Relaxed structures: amorphous SiO2/HfO2 with an oxide layer of 75% Ba and 25% Pa

Each slab has the added oxide between SiO2 below and HfO2 above. Learned potentials melted, quenched and relaxed it. DFT then relaxed only its middle, for up to 12 steps.

A slab (Ba6Hf24O107Pa2Si24), relaxed in r2SCAN:
163
Lattice="10.5 0 0 0 10.5 0 0 0 30" pbc="T T F"
O 6.974 1.133 5.294
O 1.548 0.157 5.518
O 4.211 0.313 5.475
O 9.504 0.503 5.484
O 8.792 3.213 5.484
Si 8.408 1.641 5.883
O 10.424 8.464 6.012
Si 5.689 0.572 6.145
O 9.564 5.928 6.132
Si 2.854 0.858 6.19
Si 0.152 10.073 6.178
O 3.076 2.492 6.265
Si 8.686 4.574 6.429
O 7.142 5.053 6.411
O 6.045 9.573 6.639
Si 9.586 7.378 6.909
O 4.683 4.481 7.027
O 8.088 7.968 7.008
O 5.433 1.809 7.181
Si 4.251 2.934 7.327
O 8.391 1.663 7.517
Si 5.97 5.375 7.474
O 5.741 6.997 7.553
Si 6.633 8.383 7.552
O 2.651 0.529 7.801
O 0.215 10.229 7.813
O 0.504 2.255 7.856
O 9.149 4.119 7.923
Si 9.465 2.589 8.319
Si 1.196 0.878 8.434
O 10.138 7.206 8.442
O 3.826 2.789 8.866
O 6.43 4.784 8.91
O 6.766 9.087 8.994
O 6.341 2.128 9.662
Si 0.211 6.553 9.836
O 9.06 2.355 9.874
O 1.171 0.741 9.996
O 1.779 7.051 9.955
Si 4.912 2.729 10.122
O 0.308 4.934 10.208
O 4.644 6.484 10.222
Si 5.879 5.401 10.335
Si 6.706 9.527 10.543
Si 7.676 1.824 10.554
O 7.761 0.222 10.692
Si 3.076 6.478 10.825
O 9.611 7.098 10.941
O 5.231 4.082 11.001
O 2.776 4.877 10.977
O 5.189 9.869 11.084
O 7.163 5.87 11.196
O 4.292 1.868 11.312
Si 1.293 4.34 11.411
Si 1.38 1.076 11.546
O 7.277 8.356 11.504
O 1.439 2.718 11.621
Si 8.196 7.029 11.72
O 2.666 0.196 12.013
Si 4.288 0.402 12.034
O 7.381 2.442 11.998
O 3.082 7.303 12.19
O 0.14 0.507 12.376
O 1.024 5.033 12.835
O 9.321 3.409 13.346
O 8.408 6.878 13.325
O 4.866 0.497 13.495
Si 8.039 2.461 13.508
Ba 5.254 8.171 13.725
Si 9.988 0.119 13.806
O 8.545 0.899 13.836
Ba 4.426 3.235 13.795
O 9.918 8.952 13.895
Pa 1.959 7.238 14.195
O 6.87 2.842 14.546
Si 8.641 8.058 14.495
Hf 0.228 4.111 14.591
O 3.431 5.96 14.626
O 2.852 8.988 14.625
O 7.379 8.986 14.577
O 0.339 0.563 15.063
O 0.519 5.985 15.229
O 1.693 3.066 15.385
O 8.934 7.407 15.944
O 9.621 3.317 16.047
Ba 6.946 0.447 16.092
O 4.976 8.768 16.224
O 1.942 7.678 16.56
Hf 0.266 1.77 16.661
Pa 3.359 9.472 16.974
Ba 7.798 4.984 17.122
Ba 2.747 4.854 17.174
Hf 0.09 7.243 17.159
O 1.904 0.64 17.506
O 9.167 0.83 17.464
O 4.785 0.547 17.552
O 5.237 5.385 17.569
O 0.167 5.551 17.932
O 0.275 2.531 18.669
O 3.835 8.095 18.812
O 0.079 8.316 18.784
O 6.84 7.409 19.04
O 3.631 2.672 19.057
O 7.031 1.987 19.155
Hf 5.098 6.392 19.192
Hf 5.14 1.161 19.424
Hf 9.1 1.263 19.443
Hf 1.861 1.55 19.484
O 8.188 4.646 19.549
O 3.125 5.45 19.74
O 3.249 0.156 19.957
O 8.518 9.966 20.081
O 0.377 0.383 20.234
O 5.653 9.98 20.33
Ba 0.061 4.973 20.422
O 5.556 4.873 20.509
Hf 7.126 3.52 20.645
Hf 7.128 8.563 20.582
Hf 10.444 8.943 20.616
Hf 3.739 3.881 20.721
Hf 3.677 8.865 20.678
O 8.82 2.434 21.14
O 1.98 2.749 21.117
O 1.817 8.093 21.117
O 5.278 2.392 21.156
O 5.257 7.609 21.184
O 8.935 7.653 21.198
O 0.114 3.735 22.828
O 3.606 3.735 22.825
O 7.117 3.733 22.828
O 0.112 8.983 22.821
O 3.609 8.982 22.82
O 7.117 8.983 22.822
O 0.11 1.207 23.022
O 3.608 1.206 23.02
O 7.114 1.205 23.017
O 0.109 6.454 23.02
O 3.612 6.455 23.02
O 7.11 6.453 23.016
Hf 1.859 2.322 23.311
Hf 5.361 2.32 23.304
Hf 8.862 2.324 23.309
Hf 1.859 7.569 23.302
Hf 5.362 7.57 23.305
Hf 8.861 7.571 23.303
Hf 0.11 4.984 24.413
Hf 3.609 4.983 24.412
Hf 7.11 4.986 24.411
Hf 0.11 10.231 24.408
Hf 3.609 10.23 24.407
Hf 7.112 10.234 24.407
O 1.859 0.877 24.837
O 5.361 0.879 24.829
O 8.86 0.881 24.836
O 1.862 3.687 24.787
O 5.357 3.688 24.775
O 8.865 3.689 24.786
O 1.859 6.131 24.834
O 5.362 6.131 24.837
O 8.856 6.132 24.834
O 1.863 8.934 24.777
O 5.362 8.938 24.775
O 8.864 8.937 24.778

A slab (Ba6Hf24O107Pa2Si24), relaxed in r2SCAN:
163
Lattice="10.5 0 0 0 10.5 0 0 0 30" pbc="T T F"
O 3.003 5.303 5.419
O 2.218 7.992 5.452
O 0.328 6.162 5.652
O 0.389 10.054 5.689
O 3.007 0.001 5.982
O 3.948 2.685 5.973
Si 1.937 6.441 5.957
O 8.006 0.011 6.11
O 5.602 4.932 6.199
O 9.13 8.247 6.178
Si 1.809 9.397 6.214
Si 4.059 4.326 6.265
O 8.254 5.712 6.417
Si 9.542 6.713 6.53
Si 9.46 9.825 6.473
Si 3.913 1.186 6.691
O 5.473 0.71 6.847
Si 6.841 5.403 7.196
Si 6.946 0.243 7.353
O 2.064 6.485 7.582
O 3.537 4.511 7.746
O 1.465 8.93 7.777
O 6.519 6.773 8.02
O 9.767 10.467 7.963
O 3.166 1.264 8.137
O 10.076 6.903 8.057
O 6.835 9.361 8.223
O 7.665 1.368 8.305
O 7.048 4.171 8.252
Si 1.074 7.456 8.418
Si 9.141 1.09 8.979
Si 6.793 7.977 9.079
O 10.055 2.446 9.215
O 5.405 1.906 9.305
O 2.017 3.605 9.345
Si 3.365 4.526 9.32
Si 6.218 3.364 9.515
Si 3.972 1.181 9.582
O 4.867 4.247 9.91
O 8.146 7.931 9.937
Si 0.549 3.457 9.995
O 0.939 7.383 10.005
O 4.146 10.11 9.99
O 10.392 4.923 10.137
O 3.032 5.857 10.144
O 5.544 7.917 10.112
O 9.086 0.539 10.51
O 7.102 3.254 10.83
O 3.292 1.881 10.879
Si 4.516 8.863 10.943
Si 0.244 6.256 10.966
Si 8.799 8.111 11.406
O 1.255 0.447 11.493
O 0.861 2.97 11.505
O 3.302 7.972 11.512
O 10.139 8.976 11.493
Si 10.19 0.079 11.694
Si 2.975 6.379 11.689
O 9.349 6.619 11.749
Si 2.008 1.852 11.908
O 1.38 6.133 12.121
O 5.304 9.387 12.266
O 7.769 8.821 12.411
Ba 7.256 1.26 12.633
Ba 6.19 4.829 12.754
O 3.784 5.567 12.774
O 9.635 0.569 13.088
Si 6.374 8.617 13.253
O 2.347 2.13 13.418
O 6.32 7.114 13.699
Ba 1.492 4.574 14.341
O 6.445 9.657 14.512
O 7.415 2.959 14.586
O 10.162 3.006 14.902
Ba 0.904 0.717 15.054
O 4.427 0.833 15.135
O 4.317 8.572 15.511
Si 5.128 9.987 15.545
Si 8.72 3.009 15.596
O 1.434 7.366 15.651
Ba 7.164 7.513 16.324
O 8.509 4.35 16.515
O 8.663 1.7 16.635
Ba 5.566 2.551 16.59
O 9.231 9.424 16.596
O 5.067 5.959 16.73
Pa 3.324 7.06 16.68
O 2.421 5.138 16.809
O 5.854 10.069 17.003
Hf 0.199 8.083 17.069
O 1.554 9.674 17.155
O 9.344 6.686 17.521
Pa 8.88 0.237 18.246
Hf 8.74 4.948 18.384
O 1.304 6.999 18.457
O 0.358 1.3 18.638
O 3.825 3.745 18.636
O 6.924 3.815 18.572
O 3.757 8.953 18.606
O 6.933 1.234 18.701
O 0.179 4.234 18.672
O 7.039 6.324 18.747
O 3.722 1.002 18.751
Hf 2.053 4.967 18.847
O 3.744 6.317 18.882
O 7.448 9.17 19.021
Hf 5.445 10.238 19.048
Hf 2.002 10.315 18.989
Hf 5.395 5.046 19.114
O 10.31 9.136 19.073
Hf 0.147 2.607 20.204
O 8.851 3.694 20.224
Hf 3.691 2.416 20.263
Hf 7.155 2.534 20.265
Hf 0.406 7.595 20.254
Hf 7.151 7.611 20.26
Hf 3.69 7.748 20.294
O 1.968 3.579 20.378
O 5.434 8.824 20.513
O 1.996 8.902 20.499
O 8.934 1.152 20.554
O 5.415 3.642 20.615
O 9.033 6.725 20.599
O 1.956 1.107 20.718
O 5.426 1.065 20.729
O 1.949 6.265 20.732
O 5.47 6.341 20.746
O 0.208 2.274 22.383
O 3.71 2.272 22.386
O 7.207 2.273 22.383
O 0.217 7.52 22.367
O 3.711 7.52 22.37
O 7.214 7.523 22.369
O 0.212 4.993 22.567
O 3.714 4.99 22.569
O 7.212 4.993 22.562
O 0.214 10.247 22.571
O 3.712 10.245 22.574
O 7.211 10.247 22.578
Hf 1.964 6.108 22.85
Hf 5.463 6.109 22.848
Hf 8.963 6.111 22.848
Hf 1.962 0.861 22.865
Hf 5.461 0.862 22.87
Hf 8.963 0.862 22.867
Hf 0.21 3.526 23.965
Hf 3.713 3.525 23.968
Hf 7.212 3.529 23.963
Hf 0.214 8.769 23.955
Hf 3.712 8.769 23.958
Hf 7.213 8.771 23.959
O 1.958 2.227 24.34
O 5.463 2.23 24.343
O 8.96 2.232 24.339
O 1.962 7.472 24.326
O 5.466 7.477 24.321
O 8.965 7.478 24.321
O 1.962 4.67 24.383
O 5.464 4.675 24.384
O 8.959 4.676 24.382
O 1.962 9.914 24.387
O 5.459 9.918 24.392
O 8.965 9.918 24.388

A slab (Ba6Hf24O107Pa2Si24), relaxed in r2SCAN:
163
Lattice="10.5 0 0 0 10.5 0 0 0 30" pbc="T T F"
O 7.656 1.917 5.536
O 2.867 2.865 5.5
O 5.545 3.432 5.467
O 0.218 3.483 5.462
O 0.972 0.906 5.599
O 0.403 8.743 5.656
O 8.999 10.304 5.655
O 10.279 6.094 5.773
O 8.203 4.44 5.871
Si 1.363 2.436 5.989
Si 7.058 3.302 6.084
Si 9.795 4.607 6.223
O 2.228 7.192 6.185
Si 0.024 10.211 6.177
Si 4.264 2.882 6.346
Si 7.805 0.562 6.4
Si 0.621 7.326 6.396
O 6.435 10.212 6.396
O 4.045 9.175 6.646
O 4.459 1.349 6.875
Si 3.308 7.849 7.194
Si 5.028 10.358 7.179
O 4.31 6.599 7.484
O 1.403 2.57 7.61
O 4.238 3.925 7.604
O 6.815 3.069 7.654
O 10.083 4.404 7.834
O 0.079 10.281 7.814
O 8.265 0.832 7.945
O 2.075 5.135 8.015
O 0.199 7.421 7.98
Si 3.682 5.298 8.237
Si 1.043 3.939 8.41
O 2.537 8.238 8.583
O 5.268 10.115 8.758
Si 9.358 0.05 8.867
Si 7.209 3.276 9.169
Si 1.051 8.271 9.203
O 8.848 9.096 9.269
O 7.49 4.796 9.473
O 1.343 9.826 9.687
O 3.912 5.107 9.844
O 0.749 3.877 9.954
O 9.89 0.873 10.167
O 7.202 2.161 10.201
Si 5.258 9.852 10.38
O 8.401 7 10.603
Si 0.92 0.454 10.713
O 1.871 1.735 10.673
O 6.028 6.457 10.736
O 0.636 7.724 10.703
Si 8.184 8.592 10.653
O 6.783 9.376 10.754
Si 7.462 5.708 10.852
O 4.426 8.536 11.007
O 4.729 0.677 11.098
Si 1.261 3.14 11.298
Si 3.839 4.655 11.419
O 4.729 3.323 11.751
Si 5.131 7.266 11.79
O 2.35 4.218 11.887
O 9.091 9.039 11.909
Si 0.17 8.584 12.066
O 0.859 10.115 12.123
O 7.794 4.897 12.159
O 4.13 6.048 12.291
Si 4.487 1.741 12.37
O 0.154 2.855 12.362
Ba 8.18 2.074 12.553
O 6.008 7.816 13.037
O 3.078 1.56 13.071
O 5.65 1.351 13.415
O 0.412 7.882 13.45
Ba 9.194 5.878 14.086
Ba 2.721 9.651 14.261
Si 6.565 8.569 14.441
O 7.33 9.997 14.4
Ba 1.681 3.124 14.608
O 9.404 3.296 14.66
O 7.508 7.503 15.189
O 5.187 8.934 15.25
O 6.388 2.813 15.463
Pa 5.781 0.771 15.657
Ba 9.805 9.578 15.832
O 1.134 0.965 15.938
O 3.808 1.017 16.017
Ba 5.19 5.834 15.951
Hf 8.253 3.013 16.121
O 1.762 8.314 16.16
O 2.934 4.709 16.285
O 7.818 4.908 16.549
O 7.89 1.061 16.595
Pa 2.173 1.136 17.72
O 5.843 0.224 17.938
O 1.085 3.116 17.92
Hf 2.102 8.143 18.02
O 0.743 9.872 18.009
O 3.729 6.674 18.109
O 3.632 2.858 18.242
O 8.947 2.928 18.18
Hf 2.474 4.671 18.153
O 1.171 6.278 18.154
O 3.355 9.832 18.226
O 9.034 6.544 18.362
O 8.582 9.808 18.422
Hf 7.853 4.777 18.539
Hf 7.506 1.248 18.727
O 6.498 3.225 18.752
O 6.432 6.163 18.774
Hf 7.739 8.03 18.827
O 0.898 1.2 19.73
Hf 10.414 2.961 19.735
O 6.035 8.459 19.747
Hf 4.774 10.091 19.688
Hf 4.822 2.807 19.832
Hf 10.494 6.361 19.826
Hf 4.735 6.717 19.823
Hf 10.255 9.965 19.77
O 0.852 8.201 19.851
O 1.054 4.604 20.043
O 3.949 4.759 20.112
O 6.128 1.147 20.191
O 8.91 1.215 20.243
O 3.584 1.205 20.263
O 8.96 4.686 20.254
O 3.584 8.285 20.32
O 8.86 8.166 20.369
O 4.826 2.971 21.936
O 10.077 2.972 21.938
O 4.829 6.473 21.938
O 10.079 6.473 21.939
O 4.828 9.971 21.938
O 10.078 9.972 21.937
O 2.299 2.97 22.132
O 7.55 2.969 22.131
O 2.299 6.468 22.133
O 7.55 6.469 22.133
O 2.3 9.967 22.133
O 7.549 9.969 22.133
Hf 3.413 1.219 22.42
Hf 8.663 1.219 22.42
Hf 3.413 4.718 22.421
Hf 8.665 4.718 22.421
Hf 3.414 8.219 22.422
Hf 8.664 8.22 22.421
Hf 0.827 2.967 23.521
Hf 6.077 2.967 23.521
Hf 0.828 6.467 23.523
Hf 6.078 6.467 23.523
Hf 0.828 9.966 23.523
Hf 6.078 9.967 23.521
O 1.973 1.217 23.943
O 4.781 1.222 23.894
O 7.223 1.217 23.944
O 10.032 1.221 23.894
O 1.974 4.717 23.947
O 4.782 4.721 23.893
O 7.224 4.717 23.945
O 10.031 4.721 23.895
O 1.972 8.215 23.946
O 4.781 8.222 23.896
O 7.222 8.217 23.945
O 10.031 8.223 23.897

A slab (Ba6Hf24O107Pa2Si24), relaxed in r2SCAN:
163
Lattice="10.5 0 0 0 10.5 0 0 0 30" pbc="T T F"
O 1.528 5.65 5.364
O 10.086 7.745 5.463
O 4.692 8.739 5.505
O 2.846 0.21 5.612
O 0.362 1.265 5.639
O 2.357 2.89 5.565
O 7.409 8.107 5.551
O 3.949 4.829 5.989
Si 0.961 7.053 6.045
O 2.122 8.178 5.984
O 8.904 10.155 6.033
Si 1.901 1.433 6.127
Si 2.369 4.428 6.119
Si 8.849 8.543 6.184
Si 3.306 9.261 6.211
O 8.444 2.309 6.264
O 6.804 4.389 6.277
Si 5.981 8.136 6.315
Si 9.491 1.085 6.484
Si 5.364 5.053 6.758
O 5.612 6.641 6.798
Si 8.04 3.655 7.088
O 9.398 4.539 7.34
O 1.598 4.3 7.574
O 0.579 6.617 7.562
O 6.166 9.104 7.623
O 1.927 1.31 7.76
O 8.875 8.168 7.758
O 3.611 9.394 7.811
O 9.86 1.13 8.072
Si 0.256 5.11 8.078
O 5.057 4.369 8.189
O 7.438 3.297 8.565
Si 4.966 9.235 8.701
Si 0.757 1.27 8.876
Si 6.024 3.728 9.312
Si 8.469 8.079 9.276
O 7.528 6.762 9.45
O 4.804 7.847 9.517
O 10.424 5.198 9.678
O 5.124 10.447 9.735
O 0.667 2.564 9.808
O 1.035 10.478 9.839
O 5.23 2.499 9.942
O 7.806 9.376 9.934
O 9.821 7.774 10.134
O 3.962 5.4 10.512
O 6.723 4.512 10.574
Si 5.42 1.115 10.819
Si 10.095 6.347 10.801
Si 4.456 6.868 10.782
Si 7.173 6.048 10.87
O 7.062 1.033 11.139
Ba 9.117 2.89 11.125
Si 7.972 10.173 11.341
Si 0.682 0.022 11.432
O 9.507 0.204 11.463
Ba 2.84 3.357 11.555
O 8.694 5.851 11.56
O 5.951 6.796 11.582
O 3.304 7.7 11.614
O 0.879 6.422 11.762
O 1.02 9.032 12.044
O 4.496 1.254 12.08
Si 1.846 7.663 12.272
O 1.269 1.152 12.361
O 7.503 9.285 12.572
O 1.998 7.49 13.871
O 3.145 5.061 13.999
Si 7.503 9.708 14.213
O 8.098 0.686 14.307
O 4.554 7.483 14.384
Si 3.216 6.598 14.569
Ba 3.663 0.66 14.671
O 5.959 9.588 14.742
Ba 0.104 9.67 14.72
O 8.359 8.557 14.951
O 1.774 2.365 15.438
Si 5.32 8.309 15.609
Ba 7.596 3.055 15.659
O 4.663 2.882 15.812
Hf 2.825 4.002 15.817
O 3.036 6.389 16.136
O 8.769 5.3 16.304
O 6.374 7.381 16.332
O 10.357 7.741 16.588
O 4.28 9.11 16.552
O 1.753 10.044 16.592
Hf 8.366 7.247 16.731
O 1.206 4.744 16.756
O 9.731 2.81 16.963
O 9.904 0.231 17.144
Hf 0.945 1.561 17.241
O 3.066 1.459 17.597
O 3.558 4.278 17.753
Hf 4.732 2.636 17.894
Pa 10.018 4.593 18.034
Hf 0.169 9.07 18.021
Hf 2.835 6.172 18.123
Hf 3.247 9.929 18.098
O 6.712 3.079 18.165
O 8.528 8.633 18.25
O 5.157 0.651 18.551
O 2.038 8.138 18.609
O 8.488 6.176 18.668
O 4.579 6.776 18.72
O 0.879 2.866 18.907
O 1.345 0.239 19.016
Ba 8.131 0.526 19.112
O 1.125 5.762 19.169
O 8.677 3.612 19.852
O 4.887 2.996 19.961
O 10.225 8.639 20.019
O 4.039 9.374 20.015
Hf 8.378 7.53 20.184
O 6.712 8.668 20.333
Pa 6.83 3.691 20.378
Hf 4.822 0.732 20.512
Hf 1.135 1.694 20.466
Hf 4.983 7.58 20.455
Hf 1.15 7.278 20.553
O 6.544 6.041 20.891
O 9.956 1.033 21.013
O 2.989 1.181 21.044
O 6.631 1.365 21.002
O 3.066 6.658 20.972
O 9.937 6.36 21.065
O 1.263 2.423 22.643
O 4.764 2.421 22.645
O 8.266 2.424 22.645
O 1.266 7.671 22.643
O 4.764 7.672 22.64
O 8.264 7.674 22.643
O 1.268 5.145 22.839
O 4.766 5.145 22.84
O 8.266 5.146 22.838
O 1.27 10.396 22.841
O 4.767 10.395 22.841
O 8.266 10.397 22.84
Hf 3.019 1.01 23.131
Hf 6.517 1.01 23.13
Hf 10.018 1.01 23.128
Hf 3.017 6.26 23.127
Hf 6.516 6.26 23.126
Hf 10.017 6.26 23.125
Hf 1.267 3.673 24.228
Hf 4.767 3.675 24.23
Hf 8.267 3.675 24.228
Hf 1.268 8.923 24.227
Hf 4.766 8.922 24.227
Hf 8.265 8.924 24.227
O 3.015 2.382 24.6
O 6.516 2.382 24.6
O 10.017 2.378 24.6
O 3.019 7.631 24.597
O 6.515 7.63 24.597
O 10.015 7.628 24.598
O 3.017 4.823 24.657
O 6.517 4.822 24.654
O 10.017 4.819 24.651
O 3.017 10.072 24.659
O 6.516 10.071 24.655
O 10.017 10.068 24.651

A slab (Ba6Hf24O107Pa2Si24), relaxed in r2SCAN:
163
Lattice="10.5 0 0 0 10.5 0 0 0 30" pbc="T T F"
O 2.196 9.582 5.405
O 3.457 1.497 5.544
O 4.907 9.695 5.563
O 2.229 6.995 5.69
O 3.56 4.339 5.787
O 10.252 8.343 5.92
Si 3.481 10.419 5.975
Si 1.383 8.343 6.124
O 7.583 8.795 6.175
Si 3.714 2.834 6.474
Si 2.72 5.62 6.454
Si 6.082 9.27 6.64
O 10.402 2.577 6.685
O 9.355 0.16 6.76
O 1.267 4.969 6.774
Si 9.071 9.065 6.831
O 5.261 2.635 6.994
Si 0.986 3.529 7.449
O 6.335 0.138 7.455
Si 9.438 1.567 7.541
O 5.471 8.047 7.504
O 2.467 2.821 7.571
O 3.37 10.364 7.616
O 7.912 2.169 7.694
O 3.667 6.087 7.7
O 1.453 8.596 7.73
Si 6.341 1.71 7.81
O 9.073 8.654 8.42
Si 4.519 7.212 8.512
Si 2.511 9.425 8.633
O 0.241 3.894 8.822
O 10.253 1.353 8.935
O 9.43 6.233 9.16
O 3.45 8.221 9.223
O 5.898 2.041 9.376
O 5.451 6.543 9.649
Si 9.157 7.717 9.717
O 1.724 10.294 9.762
Si 0.013 5.07 9.964
Si 0.55 0.826 10.244
O 7.658 7.963 10.238
O 1.628 4.862 10.483
O 3.562 2.901 10.586
Ba 8.204 2.851 10.682
Si 4.944 2.089 10.755
Si 6.335 7.281 10.803
O 10.268 7.978 10.849
O 1.131 2.152 10.961
O 9.836 0.199 11.116
O 4.813 0.526 11.149
Si 2.129 3.461 11.22
O 9.669 4.665 11.247
O 5.453 8.475 11.418
O 6.875 6.192 11.85
O 5.864 2.826 11.885
Si 5.662 9.95 12.05
O 7.246 10.338 12.051
Si 8.812 0.217 12.468
O 2.127 3.663 12.822
O 1.634 6.482 12.844
O 8.818 1.73 12.917
O 4.554 4.833 12.922
Pa 0.452 8.1 12.926
O 2.246 9.36 13.07
Si 5.569 3.656 13.349
Si 7.249 6.037 13.411
O 9.459 9.563 13.383
O 4.933 9.876 13.491
O 7.078 4.415 13.644
O 8.747 6.63 13.787
Ba 9.932 3.77 13.945
Hf 2.875 5.329 13.951
Si 3.521 9.235 14.072
O 6.305 6.916 14.339
O 3.774 7.594 14.318
O 5.092 2.735 14.539
O 0.303 7.546 14.988
Ba 2.377 1.858 15.295
Si 5.002 6.946 15.29
O 1.676 4.689 15.378
Si 9.333 6.936 15.424
O 4.304 5.521 15.526
O 3.249 9.913 15.476
O 9.37 5.413 15.901
O 10.422 2.7 16.376
O 8.651 7.971 16.398
O 5.293 7.772 16.591
O 8.868 0.286 16.932
Ba 5.607 0 17.016
Hf 0.386 4.665 17.149
Ba 5.528 3.793 17.234
Ba 2.413 7.922 17.204
O 3.569 1.695 17.388
Hf 9.424 1.935 18.027
Hf 8.96 9.217 18.014
O 0.469 6.451 18.143
O 7.418 2.182 18.498
O 1.688 3.925 18.463
O 9.577 3.957 18.53
O 7.087 5.583 18.563
O 7.122 8.887 18.582
O 4.194 8.987 18.605
O 3.964 6.2 18.746
O 0.433 9.106 18.671
Pa 5.762 7.274 18.979
Hf 2.676 2.23 19.077
O 0.567 1.676 19.204
O 4.226 3.478 19.339
O 9 0.357 19.648
O 5.505 0.583 19.998
Hf 0.423 7.175 20.078
O 2.463 0.538 20.234
Hf 7.245 1.398 20.349
Hf 0.352 4.089 20.269
Hf 7.563 4.713 20.356
Hf 3.708 5.004 20.408
Hf 4.052 9.788 20.387
Hf 0.489 10.262 20.352
O 1.761 5.734 20.521
O 9.497 5.705 20.496
O 5.711 5.712 20.669
O 6.326 3.11 20.811
O 5.463 8.366 20.845
O 1.993 8.54 20.771
O 9.603 8.537 20.78
O 9.062 3.077 20.875
O 2.187 3.263 20.909
O 0.468 4.498 22.484
O 3.967 4.496 22.486
O 7.47 4.498 22.485
O 0.468 9.746 22.466
O 3.965 9.745 22.466
O 7.467 9.745 22.468
O 0.47 1.975 22.675
O 3.972 1.972 22.675
O 7.471 1.974 22.676
O 0.469 7.219 22.667
O 3.97 7.22 22.669
O 7.469 7.219 22.668
Hf 2.221 3.089 22.971
Hf 5.721 3.088 22.971
Hf 9.22 3.09 22.971
Hf 2.219 8.337 22.951
Hf 5.72 8.336 22.951
Hf 9.22 8.335 22.951
Hf 0.47 0.5 24.054
Hf 3.97 0.498 24.054
Hf 7.471 0.5 24.055
Hf 0.469 5.756 24.064
Hf 3.969 5.757 24.065
Hf 7.469 5.756 24.065
O 2.217 4.464 24.439
O 5.719 4.465 24.439
O 9.218 4.464 24.44
O 2.221 9.711 24.419
O 5.718 9.711 24.418
O 9.222 9.709 24.419
O 2.221 1.65 24.49
O 5.722 1.649 24.493
O 9.22 1.649 24.493
O 2.218 6.906 24.484
O 5.719 6.907 24.486
O 9.219 6.905 24.486

A slab (Ba6Hf24O107Pa2Si24), relaxed in r2SCAN:
163
Lattice="10.5 0 0 0 10.5 0 0 0 30" pbc="T T F"
O 2.8 1.732 5.355
O 3.78 4.45 5.448
O 2.109 9.531 5.588
O 5.702 6.305 5.703
O 2.849 6.98 5.78
Si 3.501 2.99 6.137
Si 4.111 5.93 6.099
O 8.087 7.658 6.174
Si 2.239 0.499 6.286
Si 1.842 8.138 6.429
O 0.204 7.961 6.486
O 4.866 2.257 6.627
O 8.111 5.045 6.576
Si 7.133 6.383 6.575
O 0.777 1.049 6.713
O 9.102 10.183 6.691
Si 9.228 8.556 6.943
O 8.94 2.442 7
Si 9.775 1.052 7.3
O 2.535 3.349 7.402
O 3.264 0.193 7.567
Si 8.142 3.76 7.601
O 4.159 5.885 7.723
O 6.579 3.515 7.879
O 2.259 8.384 7.998
Si 5.511 2.351 8.102
O 6.653 6.576 8.118
O 4.837 8.443 8.132
O 8.918 8.432 8.534
Si 3.508 9.333 8.461
Si 5.133 6.892 8.566
O 6.283 1.079 8.747
O 9.939 0.973 8.92
Si 2.794 3.078 8.971
O 8.663 4.085 9.112
O 4.367 2.756 9.171
O 1.81 1.878 9.411
O 3.518 9.65 10.03
Si 0.396 1.566 10.088
O 2.468 4.239 10.116
O 4.887 6.55 10.081
Si 8.648 8.537 10.066
Si 6.887 0.758 10.269
O 7.907 9.959 10.294
Si 8.667 3.414 10.559
O 7.643 2.174 10.672
O 7.827 7.291 10.739
O 10.099 8.52 10.727
O 10.161 2.827 10.833
O 0.626 0.459 11.219
O 5.933 0.425 11.472
O 8.203 4.595 11.591
Si 4.724 6.623 11.658
Si 0.419 9.44 11.745
Si 3.392 9.42 11.659
Si 2.329 4.479 11.797
O 1.89 8.731 11.829
Si 7.787 6.16 11.949
O 4.419 8.162 12.085
O 3.643 5.559 12.193
O 6.157 6.162 12.334
O 1.032 5.216 12.368
O 3.462 0.207 12.555
O 2.669 3.129 12.601
Ba 4.962 2.175 12.975
O 8.624 6.616 13.204
Ba 7.334 9.156 13.16
O 10.213 9.505 13.162
Ba 1.421 0.994 14.079
Ba 1.002 7.364 14.052
Ba 9.738 4.4 14.202
O 9.02 1.905 14.345
O 2.589 9.283 14.828
Ba 4.823 5.843 15.015
O 5.997 8.068 15.044
O 7.301 0.005 15.412
Si 8.634 0.935 15.536
O 5.638 3.269 15.51
O 2.303 5.756 15.708
O 9.86 10.387 15.861
O 7.663 5.14 16.169
O 10.204 5.954 16.421
Hf 6.309 9.089 16.593
O 8.605 8.259 16.728
Hf 2.854 9.36 16.691
O 1.721 0.793 16.852
O 8.391 1.815 16.918
Hf 6.913 3.407 16.868
O 0.908 8.442 16.851
Si 9.968 9.162 16.926
O 4.739 10.367 16.88
O 3.925 7.532 17.151
O 1.212 3.463 17.273
Pa 1.482 5.7 17.506
Pa 8.462 6.244 17.847
Si 1.377 1.971 17.91
O 6.394 7.54 18.11
O 9.178 4.317 18.35
O 3.425 4.726 18.329
O 6.297 4.795 18.404
O 9.71 9.791 18.434
O 6.453 2.149 18.498
O 6.691 10.137 18.616
Hf 4.657 6.362 18.7
O 3.133 9.923 18.748
Hf 4.667 0.765 18.916
Hf 8.342 0.901 18.887
O 0.021 1.858 18.939
O 2.744 2.02 18.887
O 10.342 6.944 18.902
O 2.617 6.954 19.301
O 8.174 7.471 20.017
Hf 6.491 3.546 20.114
Hf 3.184 3.644 20.057
Hf 9.845 3.56 20.069
Hf 9.928 8.559 20.115
Hf 6.607 8.658 20.073
Hf 3.052 8.638 20.196
O 8.251 2.235 20.301
O 4.771 2.324 20.287
O 4.915 7.56 20.273
O 1.244 4.335 20.415
O 4.805 4.851 20.581
O 1.209 9.438 20.617
O 8.356 10 20.579
O 4.854 10.074 20.574
O 8.199 4.714 20.663
O 3.017 3.516 22.249
O 3.018 8.765 22.25
O 10.016 8.767 22.249
O 6.517 3.515 22.251
O 10.017 3.517 22.253
O 6.517 8.765 22.25
O 3.017 0.792 22.445
O 6.518 0.793 22.447
O 10.017 0.793 22.447
O 3.017 6.043 22.447
O 6.519 6.042 22.447
O 10.018 6.045 22.443
Hf 1.267 4.931 22.735
Hf 4.767 4.93 22.735
Hf 8.268 4.93 22.734
Hf 1.266 10.18 22.732
Hf 4.768 10.18 22.734
Hf 8.266 10.181 22.734
Hf 3.018 2.266 23.833
Hf 6.517 2.267 23.835
Hf 10.018 2.266 23.835
Hf 3.018 7.516 23.834
Hf 6.519 7.515 23.834
Hf 10.018 7.515 23.833
O 1.27 3.561 24.207
O 4.763 3.561 24.208
O 8.264 3.562 24.209
O 1.266 8.811 24.205
O 4.767 8.81 24.207
O 8.266 8.81 24.207
O 1.266 1.119 24.257
O 4.767 1.12 24.259
O 8.268 1.121 24.259
O 1.266 6.37 24.259
O 4.768 6.37 24.259
O 8.27 6.37 24.259
